Relaxed structures from a DFT study of the gas-phase ligand exchange Ga(C2H5)3 + BH3 → GaH(C2H5)2 + BH2CH2CH3

They can include metastable forms and fragments. Learned potentials proposed many of the starting structures.

The products' complex (1 B, 6 C, 1 Ga and 18 H atoms, singlet), relaxed in ωB97X-D3(BJ):
26
pbc="F F F"
Ga -0.387 -0.376 0.998
C 0.909 -0.565 -2.043
H 1.74 -0.861 -1.378
H 0.766 -1.416 -2.732
C 1.319 0.674 -2.849
H 0.518 0.977 -3.543
H 2.231 0.505 -3.444
H 1.512 1.534 -2.185
C -2.1 -0.1 1.912
H -2.28 -0.978 2.558
H -1.974 0.749 2.607
C -3.288 0.136 0.974
H -3.441 -0.715 0.293
H -3.132 1.023 0.339
H -4.228 0.289 1.531
C 1.443 -0.642 1.658
H 1.409 -0.862 2.738
H 1.866 -1.536 1.171
C 2.336 0.579 1.388
H 1.952 1.485 1.885
H 2.399 0.803 0.311
H 3.365 0.423 1.751
B -0.447 -0.336 -1.223
H -0.309 0.687 -0.432
H -1.473 -0.117 -1.816
H -0.704 -1.359 -0.47

An intermediate (1 B, 6 C, 1 Ga and 18 H atoms, singlet), relaxed in ωB97X-D3(BJ):
26
pbc="F F F"
Ga -0.26 -0.354 0.883
C 0.638 0.362 -1.126
H 0.5 1.143 -0.334
H 1.687 0.048 -1.017
C 0.457 1.147 -2.435
H 0.62 0.484 -3.299
H 1.164 1.989 -2.508
H -0.565 1.545 -2.516
C -1.883 0.647 1.351
H -2.711 -0.082 1.389
H -1.772 1.036 2.377
C -2.23 1.781 0.379
H -2.35 1.404 -0.648
H -1.443 2.553 0.354
H -3.169 2.286 0.659
C 1.346 -0.842 1.904
H 1.983 0.057 1.98
H 1.039 -1.072 2.938
C 2.131 -2.011 1.299
H 2.445 -1.799 0.264
H 1.523 -2.929 1.261
H 3.04 -2.243 1.878
B -0.366 -0.976 -1.267
H -1.482 -0.679 -1.625
H 0.193 -1.8 -1.946
H -0.535 -1.696 -0.193
